Relaxed structures from a DFT study of interstitial O at the Σ11 (113)[1-10] symmetric tilt grain boundary in fluorite NiSi2

They can include metastable forms and reference structures, such as a clean host or a free molecule. Learned potentials proposed many of the starting structures, and made any amorphous part.

A periodic cell (42 Ni, 1 O and 84 Si atoms), relaxed in r2SCAN with the first 21 atoms held:
127
Lattice="5.7128 -6.3158 0 5.7128 6.3158 0 0 0 23.3645" pbc="T T T"
Si 3.197 -3.366 0
Si 7.006 -3.366 0
Si 5.135 -1.866 0
Si 8.944 -1.866 0
Ni 1.745 0.496 0
Ni 5.553 0.496 0
Ni 9.362 0.496 0
Si 5.102 2.95 0
Si 7.039 4.45 0
Si 3.672 -0.09 1.33
Si 7.48 -0.09 1.33
Si 11.289 -0.09 1.33
Ni 3.865 -2.356 1.942
Ni 7.674 -2.356 1.942
Ni 5.769 3.96 1.942
Ni 3.865 -2.356 21.422
Ni 7.674 -2.356 21.422
Ni 5.769 3.96 21.422
Si 3.672 -0.09 22.034
Si 7.48 -0.09 22.034
Si 11.289 -0.09 22.034
Si 1.862 1.625 2.086
Si 5.672 1.625 2.086
Si 9.48 1.625 2.087
Si 5.742 -2.876 3.062
Si 3.838 3.437 3.054
Si 7.647 3.438 3.058
Ni 5.69 -5.228 3.348
Ni 3.786 1.084 3.34
Ni 7.595 1.086 3.344
Si 3.811 -1.184 3.862
Si 7.615 -1.182 3.86
Si 5.713 5.135 3.858
Si 1.891 0.54 4.561
Si 5.695 0.533 4.559
Si 9.504 0.542 4.566
Ni 1.912 -1.711 5.136
Ni 5.718 -1.715 5.145
Ni 9.523 -1.71 5.131
Si 5.698 -4.023 5.349
Si 3.792 2.294 5.336
Si 7.602 2.293 5.343
Si 3.813 -2.281 6.335
Si 7.628 -2.278 6.327
Si 5.714 4.032 6.306
Ni 1.897 1.727 6.527
Ni 5.692 1.72 6.516
Ni 9.504 1.729 6.537
Si 1.914 -0.521 7.094
Si 5.723 -0.53 7.115
Si 9.524 -0.522 7.098
Si 5.704 -5.12 7.794
Si 3.803 1.192 7.81
Si 7.6 1.195 7.801
Ni 3.822 -1.071 8.33
Ni 7.641 -1.07 8.336
Ni 5.718 5.239 8.306
Si 3.771 -3.43 8.632
Si 7.609 -3.426 8.609
Si 5.661 2.889 8.576
Si 1.916 -1.586 9.541
Si 5.75 -1.631 9.592
Si 9.557 -1.619 9.591
Ni 5.692 -3.964 9.71
Ni 3.774 2.352 9.742
Ni 7.51 2.375 9.713
Si 0.108 0.099 10.306
Si 7.747 0.125 10.349
Si 3.913 0.071 10.366
Si 4.569 -4.502 11.683
O 3.697 -3.097 11.685
Si 6.418 -2.926 11.682
Ni 5.869 -0.509 11.683
Ni 9.659 -0.457 11.684
Ni 1.953 -0.421 11.684
Si 6.237 1.8 11.684
Si 2.518 1.888 11.683
Si 4.439 3.4 11.682
Si 7.818 3.57 11.682
Si 3.912 0.069 13.002
Si 7.746 0.123 13.018
Si 0.107 0.1 13.063
Ni 3.774 2.348 13.623
Ni 5.692 -3.965 13.656
Ni 7.511 2.372 13.652
Si 1.915 -1.589 13.825
Si 5.75 -1.633 13.773
Si 9.554 -1.623 13.775
Si 3.772 -3.431 14.735
Si 7.611 -3.426 14.757
Si 5.662 2.887 14.789
Ni 3.82 -1.075 15.035
Ni 7.64 -1.072 15.029
Ni 5.716 5.236 15.058
Si 5.704 -5.124 15.571
Si 3.804 1.189 15.556
Si 7.601 1.193 15.564
Si 1.913 -0.523 16.271
Si 5.722 -0.531 16.25
Si 9.523 -0.524 16.266
Ni 1.896 1.725 16.836
Ni 5.692 1.717 16.849
Ni 9.503 1.727 16.829
Si 3.814 -2.283 17.031
Si 7.627 -2.28 17.039
Si 5.713 4.029 17.06
Si 5.697 -4.022 18.015
Si 3.792 2.294 18.027
Si 7.601 2.293 18.021
Ni 1.912 -1.712 18.228
Ni 5.718 -1.715 18.22
Ni 9.524 -1.71 18.234
Si 1.891 0.539 18.803
Si 5.696 0.532 18.806
Si 9.505 0.541 18.8
Si 3.81 -1.183 19.502
Si 7.614 -1.181 19.504
Si 5.712 5.136 19.506
Ni 5.69 -5.228 20.017
Ni 3.786 1.085 20.025
Ni 7.595 1.087 20.021
Si 5.742 -2.878 20.302
Si 3.837 3.437 20.309
Si 7.647 3.438 20.306
Si 1.861 1.626 21.278
Si 5.671 1.626 21.278
Si 9.48 1.626 21.276

A periodic cell (42 Ni, 1 O and 84 Si atoms), relaxed in r2SCAN with the first 21 atoms held:
127
Lattice="5.7128 -6.3158 0 5.7128 6.3158 0 0 0 23.3645" pbc="T T T"
Si 3.197 -3.366 0
Si 7.006 -3.366 0
Si 5.135 -1.866 0
Si 8.944 -1.866 0
Ni 1.745 0.496 0
Ni 5.553 0.496 0
Ni 9.362 0.496 0
Si 5.102 2.95 0
Si 7.039 4.45 0
Si 3.672 -0.09 1.33
Si 7.48 -0.09 1.33
Si 11.289 -0.09 1.33
Ni 3.865 -2.356 1.942
Ni 7.674 -2.356 1.942
Ni 5.769 3.96 1.942
Ni 3.865 -2.356 21.422
Ni 7.674 -2.356 21.422
Ni 5.769 3.96 21.422
Si 3.672 -0.09 22.034
Si 7.48 -0.09 22.034
Si 11.289 -0.09 22.034
Si 1.857 1.63 2.091
Si 5.66 1.628 2.086
Si 9.466 1.628 2.083
Si 3.828 3.418 3.025
Si 7.643 3.446 3.049
Si 5.734 -2.873 3.057
Ni 5.673 -5.225 3.342
Ni 7.574 1.098 3.342
Ni 3.779 1.082 3.351
Si 7.564 -1.171 3.836
Si 5.684 5.14 3.844
Si 3.792 -1.183 3.854
Si 1.869 0.55 4.56
Si 5.683 0.537 4.57
Si 9.479 0.546 4.555
Ni 1.887 -1.699 5.119
Ni 5.689 -1.709 5.143
Ni 9.452 -1.724 5.055
Si 5.671 -4.015 5.337
Si 3.765 2.298 5.343
Si 7.567 2.312 5.335
Si 5.649 4.006 6.206
Si 3.78 -2.256 6.323
Si 7.587 -2.276 6.324
Ni 1.865 1.735 6.534
Ni 5.674 1.728 6.535
Ni 9.463 1.753 6.518
Si 9.395 -0.511 6.994
Si 1.849 -0.513 7.075
Si 5.674 -0.521 7.116
Si 5.659 -5.097 7.768
Si 3.764 1.2 7.826
Si 7.578 1.204 7.821
Ni 5.542 5.226 8.093
Ni 3.773 -1.052 8.345
Ni 7.582 -1.065 8.333
Si 3.762 -3.411 8.599
Si 7.573 -3.431 8.628
Si 5.644 2.907 8.599
Si 1.823 -1.748 9.275
Si 5.721 -1.595 9.616
Si 9.502 -1.647 9.557
Ni 5.629 -3.916 9.726
Ni 7.552 2.385 9.748
Ni 3.75 2.354 9.759
Si 11.191 0.161 10.087
O 1.196 -0.667 10.403
Si 4.037 0.102 10.423
Si 7.773 0.112 10.363
Si 6.384 -2.943 11.689
Ni 5.964 -0.472 11.725
Ni 9.731 -0.486 11.709
Si 6.355 1.909 11.732
Si 4.472 3.395 11.689
Si 8.37 3.354 11.706
Si 4.479 -4.471 11.767
Si 2.553 1.903 11.787
Ni 2.302 -0.459 11.962
Si 0.209 0.112 13.114
Si 4.095 0.145 13.12
Si 7.823 0.099 13.051
Ni 5.718 -3.92 13.674
Ni 7.625 2.348 13.66
Ni 3.842 2.404 13.677
Si 5.811 -1.609 13.812
Si 9.622 -1.595 13.813
Si 1.991 -1.658 13.878
Si 3.83 -3.41 14.774
Si 7.654 -3.416 14.773
Si 5.76 2.913 14.78
Ni 3.889 -1.071 15.106
Ni 7.685 -1.076 15.074
Ni 5.763 5.249 15.112
Si 5.752 -5.114 15.573
Si 3.85 1.202 15.578
Si 7.654 1.188 15.576
Si 1.962 -0.52 16.288
Si 5.78 -0.522 16.294
Si 9.566 -0.522 16.3
Ni 1.931 1.729 16.849
Ni 5.741 1.734 16.85
Ni 9.545 1.731 16.847
Si 3.857 -2.283 17.079
Si 7.662 -2.282 17.065
Si 5.75 4.036 17.08
Si 5.736 -4.015 18.03
Si 3.83 2.3 18.032
Si 7.641 2.303 18.031
Ni 1.944 -1.71 18.248
Ni 5.758 -1.711 18.254
Ni 9.554 -1.713 18.259
Si 1.914 0.54 18.809
Si 5.723 0.54 18.809
Si 9.529 0.539 18.81
Si 3.836 -1.177 19.514
Si 7.643 -1.175 19.52
Si 5.739 5.139 19.515
Ni 5.711 -5.228 20.025
Ni 3.808 1.088 20.025
Ni 7.616 1.092 20.025
Si 5.75 -2.879 20.318
Si 3.844 3.436 20.32
Si 7.654 3.439 20.317
Si 1.878 1.631 21.279
Si 5.687 1.63 21.279
Si 9.496 1.63 21.28

A periodic cell (42 Ni, 1 O and 84 Si atoms), relaxed in r2SCAN with the first 21 atoms held:
127
Lattice="5.7128 -6.3158 0 5.7128 6.3158 0 0 0 23.3645" pbc="T T T"
Si 3.197 -3.366 0
Si 7.006 -3.366 0
Si 5.135 -1.866 0
Si 8.944 -1.866 0
Ni 1.745 0.496 0
Ni 5.553 0.496 0
Ni 9.362 0.496 0
Si 5.102 2.95 0
Si 7.039 4.45 0
Si 3.672 -0.09 1.33
Si 7.48 -0.09 1.33
Si 11.289 -0.09 1.33
Ni 3.865 -2.356 1.942
Ni 7.674 -2.356 1.942
Ni 5.769 3.96 1.942
Ni 3.865 -2.356 21.422
Ni 7.674 -2.356 21.422
Ni 5.769 3.96 21.422
Si 3.672 -0.09 22.034
Si 7.48 -0.09 22.034
Si 11.289 -0.09 22.034
Si 1.868 1.622 2.087
Si 5.675 1.623 2.08
Si 9.48 1.622 2.085
Si 5.743 -2.887 3.05
Si 3.838 3.429 3.053
Si 7.646 3.429 3.051
Ni 5.691 -5.241 3.341
Ni 3.799 1.075 3.34
Ni 7.59 1.076 3.339
Si 3.818 -1.193 3.853
Si 7.618 -1.195 3.856
Si 5.716 5.123 3.862
Si 1.901 0.52 4.542
Si 9.499 0.52 4.547
Si 5.701 0.512 4.558
Ni 1.922 -1.727 5.134
Ni 5.726 -1.745 5.138
Ni 9.524 -1.727 5.133
Si 5.702 -4.052 5.331
Si 3.808 2.278 5.333
Si 7.592 2.275 5.333
Si 3.819 -2.293 6.31
Si 7.629 -2.303 6.33
Si 5.722 3.98 6.298
Ni 1.919 1.696 6.508
Ni 5.698 1.688 6.525
Ni 9.483 1.701 6.517
Si 1.94 -0.572 7.111
Si 9.515 -0.573 7.106
Si 5.721 -0.539 7.086
Si 5.719 -5.283 7.633
Si 3.813 1.175 7.823
Si 7.585 1.179 7.815
Ni 5.737 5.137 8.292
Ni 3.858 -1.095 8.372
Ni 7.604 -1.075 8.356
Si 3.786 -3.463 8.557
Si 7.569 -3.5 8.6
Si 5.697 2.838 8.623
Si 5.742 -1.942 9.35
Ni 5.622 -4.267 9.548
Si 1.946 -1.614 9.601
Si 9.528 -1.626 9.571
Ni 3.738 2.401 9.717
Ni 7.622 2.383 9.756
Si 3.946 0.176 10.348
Si 0.12 -0.064 10.377
Si 7.683 0.143 10.367
O 5.926 -1.948 11.036
Si 9.627 1.734 10.979
Si 6.127 -3.533 11.643
Si 2.53 1.809 11.649
Ni 2.065 -0.529 11.706
Ni 9.616 -0.493 11.676
Si 4.334 3.458 11.683
Si 8.209 3.468 11.742
Ni 5.813 -0.155 11.809
Si 6.233 2.052 11.75
Si 5.77 -6.125 13.017
Si 3.889 0.142 13.081
Si 7.731 0.156 13.082
Ni 3.72 2.416 13.639
Ni 5.694 -3.849 13.746
Ni 7.578 2.438 13.662
Si 9.523 -1.563 13.8
Si 1.907 -1.532 13.833
Si 5.731 -1.535 13.874
Si 7.6 -3.352 14.806
Si 3.775 -3.347 14.785
Si 5.67 2.941 14.751
Ni 3.78 -1.001 15.112
Ni 7.65 -1.012 15.112
Ni 5.696 5.293 15.056
Si 5.694 -5.075 15.607
Si 3.78 1.258 15.575
Si 7.616 1.253 15.579
Si 1.879 -0.474 16.299
Si 5.71 -0.484 16.273
Si 9.531 -0.469 16.303
Ni 5.692 1.77 16.832
Ni 1.889 1.772 16.874
Ni 9.495 1.78 16.869
Si 3.8 -2.233 17.079
Si 7.627 -2.238 17.081
Si 5.712 4.076 17.05
Si 5.692 -3.98 18.04
Si 3.797 2.328 18.037
Si 7.587 2.33 18.034
Ni 5.715 -1.67 18.242
Ni 1.891 -1.68 18.255
Ni 9.533 -1.681 18.256
Si 1.887 0.566 18.82
Si 5.695 0.574 18.802
Si 9.503 0.568 18.815
Si 3.802 -1.16 19.516
Si 7.614 -1.159 19.518
Si 5.708 5.159 19.525
Ni 5.687 -5.207 20.032
Ni 3.788 1.103 20.03
Ni 7.59 1.105 20.027
Si 5.742 -2.856 20.312
Si 3.841 3.452 20.317
Si 7.644 3.453 20.316
Si 1.864 1.632 21.283
Si 5.67 1.633 21.283
Si 9.476 1.631 21.284

A periodic cell (42 Ni, 1 O and 84 Si atoms), relaxed in r2SCAN with the first 21 atoms held:
127
Lattice="5.7128 -6.3158 0 5.7128 6.3158 0 0 0 23.3645" pbc="T T T"
Si 3.197 -3.366 0
Si 7.006 -3.366 0
Si 5.135 -1.866 0
Si 8.944 -1.866 0
Ni 1.745 0.496 0
Ni 5.553 0.496 0
Ni 9.362 0.496 0
Si 5.102 2.95 0
Si 7.039 4.45 0
Si 3.672 -0.09 1.33
Si 7.48 -0.09 1.33
Si 11.289 -0.09 1.33
Ni 3.865 -2.356 1.942
Ni 7.674 -2.356 1.942
Ni 5.769 3.96 1.942
Ni 3.865 -2.356 21.422
Ni 7.674 -2.356 21.422
Ni 5.769 3.96 21.422
Si 3.672 -0.09 22.034
Si 7.48 -0.09 22.034
Si 11.289 -0.09 22.034
Si 1.863 1.626 2.082
Si 5.669 1.627 2.084
Si 9.482 1.627 2.084
Si 7.646 3.446 3.048
Si 5.743 -2.868 3.058
Si 3.836 3.447 3.059
Ni 5.696 -5.22 3.348
Ni 3.783 1.096 3.347
Ni 7.595 1.093 3.338
Si 3.805 -1.171 3.848
Si 5.703 5.145 3.847
Si 7.611 -1.175 3.857
Si 5.697 0.549 4.554
Si 9.506 0.55 4.555
Si 1.889 0.56 4.574
Ni 1.9 -1.696 5.116
Ni 5.711 -1.696 5.136
Ni 9.515 -1.697 5.135
Si 5.702 -4.007 5.344
Si 3.785 2.309 5.343
Si 7.6 2.308 5.326
Si 3.799 -2.255 6.293
Si 7.614 -2.261 6.337
Si 5.715 4.061 6.292
Ni 5.696 1.741 6.517
Ni 9.503 1.742 6.518
Ni 1.888 1.758 6.554
Si 1.895 -0.501 7.079
Si 5.701 -0.513 7.102
Si 9.514 -0.514 7.101
Si 7.602 1.182 7.746
Si 5.701 -5.096 7.796
Si 3.791 1.218 7.796
Ni 3.778 -1.048 8.307
Ni 7.609 -1.049 8.336
Ni 5.727 5.269 8.306
Si 3.783 -3.386 8.554
Si 5.714 2.93 8.552
Si 7.606 -3.402 8.672
Si 1.895 -1.6 9.57
Si 5.655 -1.539 9.568
Si 9.562 -1.539 9.567
Ni 7.603 2.345 9.649
Ni 5.622 -3.902 9.714
Ni 3.879 2.413 9.713
Si 5.774 -6.177 10.347
Si 3.728 0.139 10.348
Si 7.604 0.112 10.366
Si 5.703 1.913 11.084
Si 9.509 1.91 11.071
O 7.61 -2.211 11.628
Ni 5.635 -0.332 11.645
Ni 9.576 -0.331 11.644
Si 6.077 -2.88 11.652
Ni 1.894 -0.619 11.714
Si 7.618 3.343 11.715
Si 3.43 3.433 11.653
Si 1.892 1.542 12.419
Si 5.667 -6.261 13.032
Si 3.833 0.057 13.033
Si 7.607 0.162 13.018
Ni 5.763 -3.965 13.643
Ni 3.731 2.352 13.646
Ni 7.602 2.364 13.733
Si 1.893 -1.658 13.837
Si 5.692 -1.588 13.751
Si 9.523 -1.588 13.752
Si 3.824 -3.438 14.744
Si 5.67 2.88 14.745
Si 7.603 -3.418 14.813
Ni 3.815 -1.086 15.048
Ni 7.608 -1.102 15.03
Ni 5.688 5.232 15.049
Si 5.688 -5.14 15.577
Si 3.805 1.175 15.577
Si 7.604 1.158 15.587
Si 1.895 -0.545 16.263
Si 5.713 -0.538 16.265
Si 9.502 -0.537 16.264
Ni 1.888 1.709 16.836
Ni 5.692 1.716 16.841
Ni 9.509 1.717 16.841
Si 3.808 -2.294 17.044
Si 5.705 4.022 17.045
Si 7.613 -2.285 17.058
Si 5.696 -4.031 18.026
Si 3.791 2.285 18.026
Si 7.6 2.291 18.018
Ni 1.901 -1.718 18.23
Ni 5.712 -1.72 18.233
Ni 9.515 -1.719 18.233
Si 1.889 0.53 18.809
Si 5.696 0.531 18.806
Si 9.508 0.531 18.806
Si 3.802 -1.186 19.504
Si 7.61 -1.181 19.51
Si 5.706 5.13 19.504
Ni 5.692 -5.232 20.025
Ni 3.787 1.083 20.024
Ni 7.596 1.087 20.02
Si 5.742 -2.882 20.31
Si 3.837 3.434 20.309
Si 7.645 3.436 20.305
Si 1.863 1.625 21.278
Si 5.671 1.625 21.277
Si 9.48 1.625 21.277

A periodic cell (42 Ni and 84 Si atoms), relaxed in r2SCAN with the first 21 atoms held:
126
Lattice="5.7128 -6.3158 0 5.7128 6.3158 0 0 0 23.3645" pbc="T T T"
Si 3.197 -3.366 0
Si 7.006 -3.366 0
Si 5.135 -1.866 0
Si 8.944 -1.866 0
Ni 1.745 0.496 0
Ni 5.553 0.496 0
Ni 9.362 0.496 0
Si 5.102 2.95 0
Si 7.039 4.45 0
Si 3.672 -0.09 1.33
Si 7.48 -0.09 1.33
Si 11.289 -0.09 1.33
Ni 3.865 -2.356 1.942
Ni 7.674 -2.356 1.942
Ni 5.769 3.96 1.942
Ni 3.865 -2.356 21.422
Ni 7.674 -2.356 21.422
Ni 5.769 3.96 21.422
Si 3.672 -0.09 22.034
Si 7.48 -0.09 22.034
Si 11.289 -0.09 22.034
Si 1.863 1.625 2.084
Si 5.67 1.626 2.087
Si 9.483 1.626 2.087
Si 5.743 -2.87 3.06
Si 3.836 3.446 3.061
Si 7.646 3.446 3.056
Ni 7.597 1.091 3.346
Ni 5.699 -5.223 3.352
Ni 3.783 1.094 3.352
Si 3.806 -1.174 3.852
Si 7.613 -1.179 3.857
Si 5.708 5.141 3.851
Si 5.697 0.548 4.563
Si 9.511 0.549 4.564
Si 1.891 0.554 4.583
Ni 1.905 -1.702 5.131
Ni 5.714 -1.702 5.137
Ni 9.521 -1.702 5.137
Si 7.604 2.303 5.338
Si 5.708 -4.012 5.351
Si 3.786 2.304 5.351
Si 3.809 -2.257 6.308
Si 7.618 -2.271 6.332
Si 5.716 4.06 6.308
Ni 5.695 1.74 6.533
Ni 9.514 1.74 6.534
Ni 1.891 1.752 6.565
Si 1.901 -0.504 7.093
Si 5.707 -0.519 7.101
Si 9.519 -0.519 7.101
Si 7.606 1.174 7.75
Si 5.705 -5.094 7.826
Si 3.796 1.221 7.824
Ni 7.615 -1.071 8.332
Ni 3.795 -1.047 8.318
Ni 5.723 5.27 8.317
Si 3.804 -3.386 8.573
Si 5.704 2.93 8.573
Si 7.61 -3.423 8.681
Si 1.901 -1.592 9.571
Si 5.685 -1.572 9.573
Si 9.546 -1.57 9.573
Ni 7.609 2.358 9.64
Ni 5.629 -3.907 9.768
Ni 3.88 2.409 9.767
Si 7.611 0.142 10.326
Si 5.736 -6.204 10.367
Si 3.777 0.111 10.368
Si 5.714 1.895 11.103
Si 9.505 1.895 11.094
Si 6.368 -2.818 11.636
Si 8.86 -2.818 11.636
Ni 5.757 -0.395 11.643
Ni 9.469 -0.393 11.642
Ni 1.9 -0.568 11.708
Si 7.616 3.353 11.708
Si 1.896 1.572 12.473
Si 3.89 0.054 12.994
Si 11.335 0.054 12.996
Si 7.614 0.187 13.044
Ni 5.762 -3.961 13.615
Ni 3.745 2.356 13.613
Si 5.734 -1.613 13.731
Si 9.491 -1.611 13.731
Ni 7.61 2.391 13.732
Si 1.899 -1.625 13.823
Si 3.838 -3.424 14.729
Si 5.668 2.893 14.728
Si 7.61 -3.429 14.813
Ni 3.833 -1.072 15.026
Ni 7.613 -1.107 15.037
Ni 5.679 5.244 15.025
Si 5.685 -5.132 15.559
Si 3.817 1.185 15.559
Si 7.609 1.165 15.578
Si 1.899 -0.542 16.241
Si 5.718 -0.533 16.262
Si 9.506 -0.531 16.261
Ni 1.891 1.707 16.826
Ni 5.696 1.724 16.83
Ni 9.513 1.725 16.831
Si 3.817 -2.284 17.026
Si 5.704 4.032 17.026
Si 7.616 -2.287 17.062
Si 5.7 -4.03 18.021
Si 3.795 2.286 18.02
Si 7.604 2.295 18.011
Ni 1.904 -1.713 18.212
Ni 5.713 -1.717 18.231
Ni 9.52 -1.717 18.23
Si 1.891 0.532 18.801
Si 5.699 0.536 18.798
Si 9.51 0.536 18.799
Si 3.802 -1.185 19.5
Si 7.613 -1.18 19.509
Si 5.71 5.131 19.5
Ni 5.694 -5.232 20.02
Ni 3.788 1.085 20.02
Ni 7.598 1.088 20.016
Si 5.741 -2.881 20.307
Si 3.837 3.436 20.307
Si 7.645 3.441 20.296
Si 1.864 1.625 21.276
Si 5.672 1.625 21.275
Si 9.482 1.625 21.275

A periodic cell (42 Ni, 1 O and 84 Si atoms), relaxed in r2SCAN with the first 21 atoms held:
127
Lattice="5.7128 -6.3158 0 5.7128 6.3158 0 0 0 23.3645" pbc="T T T"
Si 3.197 -3.366 0
Si 7.006 -3.366 0
Si 5.135 -1.866 0
Si 8.944 -1.866 0
Ni 1.745 0.496 0
Ni 5.553 0.496 0
Ni 9.362 0.496 0
Si 5.102 2.95 0
Si 7.039 4.45 0
Si 3.672 -0.09 1.33
Si 7.48 -0.09 1.33
Si 11.289 -0.09 1.33
Ni 3.865 -2.356 1.942
Ni 7.674 -2.356 1.942
Ni 5.769 3.96 1.942
Ni 3.865 -2.356 21.422
Ni 7.674 -2.356 21.422
Ni 5.769 3.96 21.422
Si 3.672 -0.09 22.034
Si 7.48 -0.09 22.034
Si 11.289 -0.09 22.034
Si 1.858 1.626 2.086
Si 5.659 1.625 2.086
Si 9.473 1.627 2.084
Si 3.834 3.439 3.049
Si 7.643 3.443 3.049
Si 5.74 -2.872 3.052
Ni 5.684 -5.224 3.341
Ni 7.582 1.091 3.343
Ni 3.772 1.094 3.356
Si 3.792 -1.174 3.849
Si 5.696 5.142 3.842
Si 7.602 -1.177 3.85
Si 1.871 0.549 4.573
Si 9.496 0.54 4.551
Si 5.686 0.55 4.564
Ni 1.888 -1.702 5.12
Ni 5.701 -1.699 5.122
Ni 9.506 -1.712 5.12
Si 5.678 -4.008 5.334
Si 3.764 2.3 5.348
Si 7.583 2.302 5.332
Si 3.79 -2.27 6.287
Si 7.599 -2.279 6.309
Si 5.701 4.064 6.281
Ni 1.846 1.742 6.547
Ni 5.68 1.747 6.543
Ni 9.492 1.732 6.508
Si 1.862 -0.518 7.097
Si 5.694 -0.515 7.08
Si 9.501 -0.525 7.08
Si 5.656 -5.106 7.822
Si 3.751 1.209 7.77
Si 7.613 1.184 7.766
Ni 7.6 -1.094 8.305
Ni 3.773 -1.045 8.264
Ni 5.692 5.255 8.312
Si 5.673 2.953 8.54
Si 3.724 -3.374 8.564
Si 7.524 -3.437 8.644
Si 5.659 -1.635 9.499
Si 1.89 -1.603 9.649
Si 9.53 -1.593 9.569
Ni 5.515 -3.932 9.749
Ni 3.767 2.376 9.729
Ni 7.567 2.393 9.691
Si 5.727 -6.168 10.32
Si 7.71 0.049 10.312
Si 3.774 0.05 10.281
Si 5.73 1.664 10.686
Ni 5.708 -0.536 11.567
Ni 1.923 -0.175 11.577
Si 6.132 -2.878 11.66
Ni 9.605 -0.518 11.696
Si 2.318 2.059 11.658
Si 4.324 3.426 11.74
Si 4.232 -4.476 11.778
Si 7.759 2.855 12.019
Ni 5.923 1.765 12.829
Si 7.545 0.046 12.9
Si 5.795 -6.166 12.993
Si 3.852 0.144 12.971
Si 1.956 -1.49 13.495
Ni 5.614 -3.932 13.633
Ni 3.675 2.376 13.627
Si 5.686 -1.598 13.739
Si 9.503 -1.567 13.807
O 8.185 2.254 14.643
Si 7.542 -3.403 14.746
Si 5.583 2.908 14.745
Si 3.947 -3.357 14.914
Ni 3.781 -1.07 14.98
Ni 7.595 -1.025 14.997
Ni 5.778 5.2 14.966
Si 5.718 -5.157 15.544
Si 3.75 1.193 15.563
Si 7.64 1.122 15.738
Si 1.908 -0.529 16.241
Si 5.677 -0.526 16.236
Si 9.554 -0.533 16.231
Ni 1.879 1.74 16.83
Ni 5.7 1.735 16.797
Si 7.61 -2.263 17.025
Ni 9.61 1.678 16.959
Si 5.731 4.043 17.026
Si 3.826 -2.279 17.079
Si 3.797 2.293 18.009
Si 7.627 2.287 18.024
Si 5.751 -4.014 18.083
Ni 1.913 -1.716 18.215
Ni 5.719 -1.685 18.228
Ni 9.528 -1.712 18.203
Si 1.895 0.538 18.794
Si 5.704 0.558 18.793
Si 9.54 0.516 18.876
Si 3.808 -1.176 19.514
Si 7.621 -1.174 19.503
Si 5.716 5.129 19.503
Ni 3.793 1.088 20.011
Ni 7.597 1.096 20.024
Ni 5.727 -5.239 20.063
Si 5.749 -2.87 20.313
Si 3.838 3.438 20.296
Si 7.649 3.447 20.307
Si 1.886 1.627 21.293
Si 5.672 1.623 21.279
Si 9.489 1.627 21.282

A periodic cell (42 Ni and 84 Si atoms), relaxed in r2SCAN with the first 21 atoms held:
126
Lattice="5.7128 -6.3158 0 5.7128 6.3158 0 0 0 23.3645" pbc="T T T"
Si 3.197 -3.366 0
Si 7.006 -3.366 0
Si 5.135 -1.866 0
Si 8.944 -1.866 0
Ni 1.745 0.496 0
Ni 5.553 0.496 0
Ni 9.362 0.496 0
Si 5.102 2.95 0
Si 7.039 4.45 0
Si 3.672 -0.09 1.33
Si 7.48 -0.09 1.33
Si 11.289 -0.09 1.33
Ni 3.865 -2.356 1.942
Ni 7.674 -2.356 1.942
Ni 5.769 3.96 1.942
Ni 3.865 -2.356 21.422
Ni 7.674 -2.356 21.422
Ni 5.769 3.96 21.422
Si 3.672 -0.09 22.034
Si 7.48 -0.09 22.034
Si 11.289 -0.09 22.034
Si 1.863 1.624 2.088
Si 5.664 1.623 2.089
Si 9.479 1.624 2.089
Si 5.742 -2.877 3.06
Si 3.836 3.435 3.054
Si 7.645 3.44 3.057
Ni 5.694 -5.23 3.35
Ni 7.59 1.085 3.349
Ni 3.78 1.088 3.36
Si 3.804 -1.182 3.857
Si 7.612 -1.185 3.859
Si 5.71 5.134 3.852
Si 1.884 0.54 4.583
Si 5.694 0.54 4.572
Si 9.505 0.531 4.558
Ni 1.907 -1.712 5.139
Ni 5.714 -1.711 5.137
Ni 9.521 -1.723 5.13
Si 5.698 -4.022 5.348
Si 7.598 2.291 5.344
Si 3.779 2.287 5.358
Si 3.809 -2.281 6.315
Si 7.615 -2.296 6.322
Si 5.717 4.05 6.297
Ni 9.512 1.718 6.521
Ni 1.87 1.722 6.566
Ni 5.692 1.731 6.556
Si 1.89 -0.538 7.122
Si 5.713 -0.533 7.102
Si 9.523 -0.539 7.093
Si 5.678 -5.123 7.839
Si 3.774 1.193 7.802
Si 7.632 1.161 7.77
Ni 3.805 -1.058 8.313
Ni 7.624 -1.117 8.317
Ni 5.71 5.236 8.335
Si 3.762 -3.401 8.588
Si 5.679 2.929 8.559
Si 7.561 -3.46 8.664
Si 5.703 -1.648 9.549
Si 9.546 -1.618 9.588
Si 1.916 -1.622 9.662
Ni 7.578 2.377 9.678
Ni 5.566 -3.949 9.771
Ni 3.792 2.343 9.784
Si 7.736 0.042 10.314
Si 5.771 -6.197 10.352
Si 3.815 0.019 10.35
Si 5.775 1.664 10.748
Ni 5.778 -0.529 11.624
Si 6.176 -2.911 11.703
Ni 9.624 -0.521 11.703
Ni 1.953 -0.271 11.659
Si 2.364 1.99 11.726
Si 4.26 -4.491 11.781
Si 4.355 3.427 11.767
Si 7.825 2.912 11.963
Si 7.641 0.067 12.948
Ni 6.068 1.792 12.892
Si 5.806 -6.17 13.03
Si 3.896 0.12 13.026
Si 1.977 -1.592 13.62
Ni 5.564 -3.926 13.671
Ni 3.739 2.372 13.664
Si 5.713 -1.607 13.786
Si 9.532 -1.569 13.825
Si 7.544 -3.401 14.744
Si 3.655 -3.436 14.759
Si 5.674 2.928 14.79
Ni 3.79 -1.084 15.019
Ni 7.623 -1.004 15.008
Ni 5.798 5.208 14.994
Si 7.562 1.332 15.304
Si 5.698 -5.138 15.562
Si 3.771 1.188 15.587
Si 1.914 -0.5 16.267
Si 5.711 -0.518 16.25
Si 9.543 -0.525 16.25
Ni 5.708 1.74 16.806
Ni 1.879 1.766 16.83
Ni 9.527 1.704 16.853
Si 3.817 -2.293 17.035
Si 7.614 -2.235 17.025
Si 5.723 4.056 17.053
Si 5.697 -4.011 18.028
Si 3.798 2.3 18.013
Si 7.612 2.282 18.015
Ni 1.913 -1.701 18.224
Ni 5.71 -1.697 18.226
Ni 9.526 -1.71 18.224
Si 9.499 0.541 18.809
Si 1.885 0.552 18.793
Si 5.707 0.553 18.784
Si 3.806 -1.178 19.504
Si 7.615 -1.177 19.503
Si 5.711 5.139 19.508
Ni 5.692 -5.226 20.025
Ni 3.788 1.091 20.009
Ni 7.589 1.09 20.034
Si 5.742 -2.87 20.299
Si 3.838 3.442 20.3
Si 7.647 3.44 20.295
Si 1.865 1.625 21.277
Si 5.665 1.625 21.278
Si 9.479 1.626 21.279
